Relaxed structures from a DFT study of an adlayer of CH2CHCH2 on Al/Co-terminated CoAl(110)

They can include metastable forms and reference structures, such as a clean host or a free molecule. Learned potentials proposed many of the starting structures, and made any amorphous part.

A slab (Al32C18Co32H30), relaxed in rev-vdW-DF2 with the first 32 atoms held:
112
Lattice="9.8332 0 0 -3.2777 9.2708 0 0 0 25" pbc="T T F"
Al 0 0 6
Co 2.458 0 6
Al 4.917 0 6
Co 7.375 0 6
Co -0.819 2.318 6
Al 1.639 2.318 6
Co 4.097 2.318 6
Al 6.555 2.318 6
Al -1.639 4.635 6
Co 0.819 4.635 6
Al 3.278 4.635 6
Co 5.736 4.635 6
Co -2.458 6.953 6
Al 0 6.953 6
Co 2.458 6.953 6
Al 4.917 6.953 6
Co 0.819 1.159 8.007
Al 3.278 1.159 8.007
Co 5.736 1.159 8.007
Al 8.194 1.159 8.007
Al 0 3.477 8.007
Co 2.458 3.477 8.007
Al 4.917 3.477 8.007
Co 7.375 3.477 8.007
Co -0.819 5.794 8.007
Al 1.639 5.794 8.007
Co 4.097 5.794 8.007
Al 6.555 5.794 8.007
Al -1.639 8.112 8.007
Co 0.819 8.112 8.007
Al 3.278 8.112 8.007
Co 5.736 8.112 8.007
Co 2.437 0.005 9.98
Al 9.821 0.007 10.015
Al 1.635 2.321 9.99
Co 4.108 2.316 9.979
Co 8.994 2.339 9.98
Co 0.832 4.622 10.038
Co 5.735 4.646 10.004
Al 8.178 4.638 10.047
Al 0.002 6.948 10.003
Co 2.455 6.943 10.004
Co -2.438 6.953 10.023
Al 1.652 9.266 10.009
Co 4.106 9.253 9.985
Al 6.553 2.319 10.061
Al 3.292 4.638 10.055
Al 4.924 6.952 10.078
Al 3.318 1.136 11.929
Co 0.77 8.098 11.944
Al 8.156 1.185 11.964
Co 0.8 1.251 11.952
Al 4.923 3.446 11.984
Al -0.103 3.51 11.998
Al 1.68 5.748 12.046
Co -0.761 5.841 12.048
Al 6.559 5.829 12.029
Al 3.278 8.071 12.007
Al -1.682 8.19 12.015
Co 5.722 1.062 12.06
Co 2.483 3.379 12.059
Co 5.769 8.218 12.085
Co 7.329 3.529 12.154
Co 4.079 5.768 12.157
C 0.779 2.398 13.68
C -0.347 8.011 13.728
H 0.912 1.278 13.794
C 3.217 2.477 13.79
C 0.159 5.587 13.852
C -0.8 6.638 13.948
H 0.751 8.144 13.88
C 6.081 0.331 14.047
H 3.181 1.389 14.015
C 1.976 3.157 13.99
H 1.196 5.897 14.114
H 2.779 8.496 14.127
H 7.139 0.586 14.212
H -0.119 2.689 14.24
C 4.285 5.55 14.224
H 4.937 7.96 14.211
C 6.01 8.185 14.179
H 7.347 2.331 14.347
H 4.1 2.864 14.298
C 7.156 3.404 14.264
H 5.307 5.931 14.342
H -0.88 8.777 14.312
H 6.074 3.551 14.38
H -0.093 4.682 14.398
H 4.334 4.487 14.476
H 6.552 7.279 14.475
H 1.935 4.031 14.637
H -1.687 6.451 14.557
C 5.339 0.83 15.229
H 8.9 0.837 15.154
C 6.285 9.232 15.165
C 3.457 6.198 15.261
H 3.414 7.292 15.263
C 7.801 4.037 15.431
H 5.457 1.894 15.451
H -1.037 3.662 15.712
H 1.221 8.291 16.009
C 4.623 0.101 16.105
H 6.24 5.317 16.139
C -2.611 9.193 16.133
H -1.938 8.339 16.248
C 7.25 4.925 16.281
C 2.831 5.587 16.286
H 2.878 4.505 16.434
H 0.762 0.727 16.864
H 4.156 0.572 16.972
H 2.289 6.162 17.039
H 7.79 5.263 17.167

A slab (Al32C18Co32H30), relaxed in rev-vdW-DF2 with the first 32 atoms held:
112
Lattice="9.8332 0 0 -3.2777 9.2708 0 0 0 25" pbc="T T F"
Al 0 0 6
Co 2.458 0 6
Al 4.917 0 6
Co 7.375 0 6
Co -0.819 2.318 6
Al 1.639 2.318 6
Co 4.097 2.318 6
Al 6.555 2.318 6
Al -1.639 4.635 6
Co 0.819 4.635 6
Al 3.278 4.635 6
Co 5.736 4.635 6
Co -2.458 6.953 6
Al 0 6.953 6
Co 2.458 6.953 6
Al 4.917 6.953 6
Co 0.819 1.159 8.007
Al 3.278 1.159 8.007
Co 5.736 1.159 8.007
Al 8.194 1.159 8.007
Al 0 3.477 8.007
Co 2.458 3.477 8.007
Al 4.917 3.477 8.007
Co 7.375 3.477 8.007
Co -0.819 5.794 8.007
Al 1.639 5.794 8.007
Co 4.097 5.794 8.007
Al 6.555 5.794 8.007
Al -1.639 8.112 8.007
Co 0.819 8.112 8.007
Al 3.278 8.112 8.007
Co 5.736 8.112 8.007
Co 2.442 0.003 9.981
Al 9.823 0.005 10.021
Al 1.635 2.317 9.99
Co 4.106 2.315 9.979
Co 8.993 2.335 9.983
Co 0.832 4.619 10.038
Co 5.728 4.646 9.999
Al 8.177 4.635 10.041
Al 0.005 6.949 10.001
Co 2.458 6.943 10.003
Co -2.437 6.955 10.017
Al 1.656 9.267 10.013
Co 4.111 9.256 9.992
Al 6.553 2.316 10.056
Al 3.289 4.638 10.056
Al 4.921 6.955 10.077
Al 3.329 1.125 11.934
Co 0.791 8.086 11.948
Co 0.815 1.239 11.956
Al 8.163 1.195 11.992
Al 4.919 3.449 11.979
Al -0.109 3.508 12.001
Al 1.675 5.747 12.042
Co -0.769 5.837 12.03
Al 6.55 5.832 12.001
Al 3.285 8.075 12.006
Al -1.665 8.18 12.022
Co 5.735 1.081 12.068
Co 2.476 3.374 12.062
Co 7.328 3.521 12.127
Co 5.777 8.206 12.1
Co 4.068 5.762 12.172
C 0.809 2.405 13.663
C -0.296 7.991 13.734
H 0.935 1.276 13.766
C 3.242 2.482 13.782
C 0.1 5.534 13.844
C -0.811 6.632 13.93
H 0.806 8.074 13.901
H 3.218 1.395 14.012
C 2 3.152 13.998
C 6.117 0.474 14.077
H 1.145 5.806 14.111
H 7.155 0.816 14.209
H -0.086 2.708 14.229
C 7.027 3.845 14.187
C 6.007 8.139 14.192
H 2.892 8.645 14.165
H 4.124 2.881 14.283
H 6.009 3.444 14.288
C 4.163 5.577 14.256
H 4.919 8.023 14.264
H -0.807 8.766 14.326
H -0.19 4.642 14.399
H 6.945 4.923 14.403
H 5.174 5.974 14.396
H 4.213 4.519 14.527
H -1.715 6.504 14.527
H 6.46 7.182 14.48
H 1.946 4.021 14.649
H 9.119 0.817 15.15
H 3.258 7.337 15.224
C 6.412 9.155 15.166
C 5.357 0.939 15.257
H 7.808 2.138 15.314
C 7.813 3.23 15.274
C 3.308 6.245 15.256
H 5.441 2.004 15.499
H 1.267 8.378 16.013
C 4.65 0.189 16.122
C -2.48 9.043 16.123
H -1.885 8.134 16.25
C 8.45 3.86 16.28
C 2.663 5.662 16.286
H -1.368 4.949 16.368
H 2.71 4.584 16.469
H 0.978 0.579 16.835
H 4.167 0.642 16.989
H 2.107 6.256 17.013
H -0.875 3.295 17.064

A slab (Al32C18Co32H30), relaxed in rev-vdW-DF2 with the first 32 atoms held:
112
Lattice="9.8332 0 0 -3.2777 9.2708 0 0 0 25" pbc="T T F"
Al 0 0 6
Co 2.458 0 6
Al 4.917 0 6
Co 7.375 0 6
Co -0.819 2.318 6
Al 1.639 2.318 6
Co 4.097 2.318 6
Al 6.555 2.318 6
Al -1.639 4.635 6
Co 0.819 4.635 6
Al 3.278 4.635 6
Co 5.736 4.635 6
Co -2.458 6.953 6
Al 0 6.953 6
Co 2.458 6.953 6
Al 4.917 6.953 6
Co 0.819 1.159 8.007
Al 3.278 1.159 8.007
Co 5.736 1.159 8.007
Al 8.194 1.159 8.007
Al 0 3.477 8.007
Co 2.458 3.477 8.007
Al 4.917 3.477 8.007
Co 7.375 3.477 8.007
Co -0.819 5.794 8.007
Al 1.639 5.794 8.007
Co 4.097 5.794 8.007
Al 6.555 5.794 8.007
Al -1.639 8.112 8.007
Co 0.819 8.112 8.007
Al 3.278 8.112 8.007
Co 5.736 8.112 8.007
Co 2.443 0.003 9.984
Al 4.946 0.009 10.018
Al 1.641 2.312 9.996
Co 4.103 2.305 9.978
Al 6.56 2.318 10.037
Co 8.998 2.33 9.988
Co 0.839 4.618 10.022
Al 3.292 4.634 10.04
Al 8.182 4.648 10.023
Co 5.729 4.661 10.031
Co 2.451 6.949 9.984
Co 7.379 6.932 10.044
Al 0.009 6.958 9.987
Co 4.115 9.26 9.991
Al 6.552 9.269 10.029
Al 4.926 6.95 10.09
Co 0.817 8.104 11.939
Al 3.353 1.101 11.964
Co 0.851 1.215 11.97
Al 8.198 1.176 12.012
Al 4.913 3.438 11.963
Al -0.047 3.49 11.975
Co 7.405 3.508 11.998
Al 1.68 5.745 12.022
Co -0.73 5.869 11.987
Al -1.658 8.141 12.009
Al 3.27 8.085 11.991
Co 5.812 1.151 12.1
Co 2.502 3.368 12.058
Co 4.028 5.776 12.113
Co 5.783 8.187 12.108
Al 6.548 5.781 12.209
C 0.791 2.396 13.703
H 7.3 3.428 13.735
H 0.934 1.279 13.828
C 3.249 2.545 13.812
C 0.159 5.639 13.768
C -0.692 6.796 13.839
C 0.001 8.114 13.827
H 3.248 1.46 14.041
C 1.98 3.179 13.997
C 6.775 4.433 13.958
H 5.727 4.172 14.143
H 1.207 5.874 14.051
H 6.832 0.125 14.244
C 6.001 0.847 14.184
C 3.895 5.756 14.188
C 5.953 8.154 14.193
H -0.107 2.686 14.271
H 4.117 2.97 14.327
H -0.141 4.748 14.318
H 4.929 6.097 14.301
H 4.869 8.007 14.253
H -0.636 8.902 14.267
H 5.078 0.296 14.382
H -1.611 6.706 14.427
H 0.932 8.077 14.414
H 3.861 4.722 14.544
H 6.435 7.217 14.508
H 1.905 4.061 14.631
H 3.023 7.654 14.91
H 8.926 0.821 15.144
C 3.075 6.576 15.102
C 6.295 9.205 15.155
C 6.216 1.786 15.3
C 7.328 4.835 15.278
H 7.201 2.259 15.384
H -1.44 4.667 15.456
C -2.572 9.156 16.093
C 2.439 6.137 16.206
H -1.915 8.288 16.194
H 4.353 1.559 16.312
C 5.34 2.032 16.291
C 6.63 5.31 16.327
H 5.554 5.492 16.294
H 2.463 5.085 16.506
H 0.842 0.697 16.809
H 1.894 6.825 16.855
H 5.59 2.699 17.117
H 7.138 5.533 17.266

A slab (Al32C18Co32H30), relaxed in rev-vdW-DF2 with the first 32 atoms held:
112
Lattice="9.8332 0 0 -3.2777 9.2708 0 0 0 25" pbc="T T F"
Al 0 0 6
Co 2.458 0 6
Al 4.917 0 6
Co 7.375 0 6
Co -0.819 2.318 6
Al 1.639 2.318 6
Co 4.097 2.318 6
Al 6.555 2.318 6
Al -1.639 4.635 6
Co 0.819 4.635 6
Al 3.278 4.635 6
Co 5.736 4.635 6
Co -2.458 6.953 6
Al 0 6.953 6
Co 2.458 6.953 6
Al 4.917 6.953 6
Co 0.819 1.159 8.007
Al 3.278 1.159 8.007
Co 5.736 1.159 8.007
Al 8.194 1.159 8.007
Al 0 3.477 8.007
Co 2.458 3.477 8.007
Al 4.917 3.477 8.007
Co 7.375 3.477 8.007
Co -0.819 5.794 8.007
Al 1.639 5.794 8.007
Co 4.097 5.794 8.007
Al 6.555 5.794 8.007
Al -1.639 8.112 8.007
Co 0.819 8.112 8.007
Al 3.278 8.112 8.007
Co 5.736 8.112 8.007
Al 4.944 0.011 10.046
Co 7.376 0.013 10.015
Co -0.808 2.31 10.03
Al 1.637 2.307 10.003
Co 4.097 2.319 9.993
Co 0.807 4.637 9.976
Al 3.287 4.624 10.017
Co 5.74 4.625 9.985
Al 8.19 4.644 10.014
Al 0.004 6.955 9.994
Co 2.471 6.951 9.985
Co 7.359 6.969 9.982
Co -0.808 9.247 10.025
Al 6.536 9.265 10.048
Al 6.568 2.323 10.073
Al 4.908 6.943 10.055
Al 1.689 5.768 11.934
Co 0.861 1.141 12.042
Al 3.316 1.117 11.977
Co 2.415 3.416 11.966
Al 4.93 3.439 12.012
Al -0.014 3.532 11.995
Al 6.536 5.818 11.963
Co -0.784 5.872 11.959
Al -1.716 8.121 12.015
Co 0.869 8.059 12.037
Al 3.289 8.089 11.995
Co 5.748 1.204 12.15
Al 8.187 1.198 12.089
Co 7.452 3.61 12.078
Co 4.079 5.648 12.084
Co 5.677 8.101 12.118
C 1.269 3.243 13.73
C -0.763 7.015 13.696
C 1.673 7.313 13.785
C 1.504 0.771 13.936
C 0.667 1.921 13.925
H 2.368 3.241 13.913
H -0.532 5.928 13.853
C 7.412 4.365 14.046
H 1.735 6.23 14.021
C 0.373 7.88 13.97
C 4.216 4.874 14.139
H 2.543 0.975 14.223
C 5.288 1.344 14.199
H 6.59 3.643 14.171
H 4.235 3.773 14.248
H 6.977 5.372 14.197
H 4.889 7.02 14.163
C 5.613 7.835 14.166
H 5.466 0.265 14.259
H 0.805 4.058 14.305
H 5.246 5.191 14.331
H -1.658 7.262 14.282
H 2.506 7.798 14.311
H 4.219 1.504 14.419
H -0.301 1.835 14.418
H -2.172 9.172 14.455
H 6.54 7.415 14.596
H 0.26 8.738 14.629
H 4.088 9.231 14.835
C 5.089 8.862 15.078
C 8.345 4.161 15.166
H 7.13 1.889 15.257
C 6.042 1.969 15.303
H -1.075 3.158 15.285
C 3.431 5.413 15.272
H 3.584 6.476 15.485
H 2.454 3.681 16.083
C 2.646 4.754 16.145
C -1.176 5.047 16.131
H -1.587 6.059 16.15
C 8.935 0.051 16.208
C 5.506 2.547 16.39
H 4.426 2.656 16.512
H 6.645 8.984 16.534
H 8.418 0.761 16.856
H -0.522 4.769 16.958
H 2.185 5.283 16.981
H 6.133 2.95 17.187
